Relaxed crystal structures

MoSeS (R3m), relaxed in r2SCAN+rVV10:
{"group": "R3m", "cell": {"a": 3.241, "c": 19.017}, "sites": [["Mo", "3a", 0, 0, 0], ["S", "3a", 0, 0, 0.2534], ["Se", "3a", 0, 0, 0.4223]]}

MoH2S2 (P-6m2), relaxed in r2SCAN+rVV10:
{"group": "P-6m2", "cell": {"a": 3.172, "c": 8.881}, "sites": [["Mo", "1a", 0, 0, 0], ["S", "2h", "1/3", "2/3", 0.1752], ["H", "2g", 0, 0, 0.4581]]}

Ne2MoS2 (P3m1), relaxed in r2SCAN+rVV10:
{"group": "P3m1", "cell": {"a": 3.168, "c": 10.939}, "sites": [["Mo", "1a", 0, 0, 0], ["S", "1b", "1/3", "2/3", 0.1423], ["S", "1b", "1/3", "2/3", 0.8577], ["Ne", "1a", 0, 0, 0.4022], ["Ne", "1c", "2/3", "1/3", 0.5972]]}

RbMoNS2 (Cmcm), relaxed in r2SCAN+rVV10:
{"group": "Cmcm", "cell": {"a": 9.838, "b": 8.071, "c": 6.25}, "sites": [["Rb", "4c", 0, 0.6437, 0.25], ["Mo", "4c", 0, 0.1235, 0.25], ["N", "4a", 0, 0, 0], ["S", "8g", 0.1762, 0.288, 0.25]]}

He2MoS2 (P3m1), relaxed in r2SCAN+rVV10:
{"group": "P3m1", "cell": {"a": 3.172, "c": 11.463}, "sites": [["Mo", "1a", 0, 0, 0], ["S", "1b", "1/3", "2/3", 0.1357], ["S", "1b", "1/3", "2/3", 0.8643], ["He", "1a", 0, 0, 0.3972], ["He", "1c", "2/3", "1/3", 0.5961]]}

Ne (Fm-3m), relaxed in r2SCAN+rVV10:
{"group": "Fm-3m", "cell": {"a": 4.025}, "sites": [["Ne", "4a", 0, 0, 0]]}

Ne2MoS2 (P-3m1), relaxed in r2SCAN+rVV10:
{"group": "P-3m1", "cell": {"a": 3.168, "c": 21.58}, "sites": [["Mo", "2d", "1/3", "2/3", 0.1444], ["S", "2d", "1/3", "2/3", 0.9278], ["S", "2d", "1/3", "2/3", 0.7835], ["Ne", "2c", 0, 0, 0.3494], ["Ne", "2d", "1/3", "2/3", 0.4496]]}

Ne2MoS2 (P-3m1), relaxed in r2SCAN+rVV10:
{"group": "P-3m1", "cell": {"a": 3.168, "c": 42.841}, "sites": [["Mo", "2d", "1/3", "2/3", 0.0726], ["Mo", "2d", "1/3", "2/3", 0.782], ["S", "2d", "1/3", "2/3", 0.9637], ["S", "2d", "1/3", "2/3", 0.891], ["S", "2d", "1/3", "2/3", 0.1816], ["S", "2d", "1/3", "2/3", 0.2543], ["Ne", "2d", "1/3", "2/3", 0.6789], ["Ne", "2d", "1/3", "2/3", 0.3719], ["Ne", "2c", 0, 0, 0.4231], ["Ne", "2d", "1/3", "2/3", 0.5256]]}
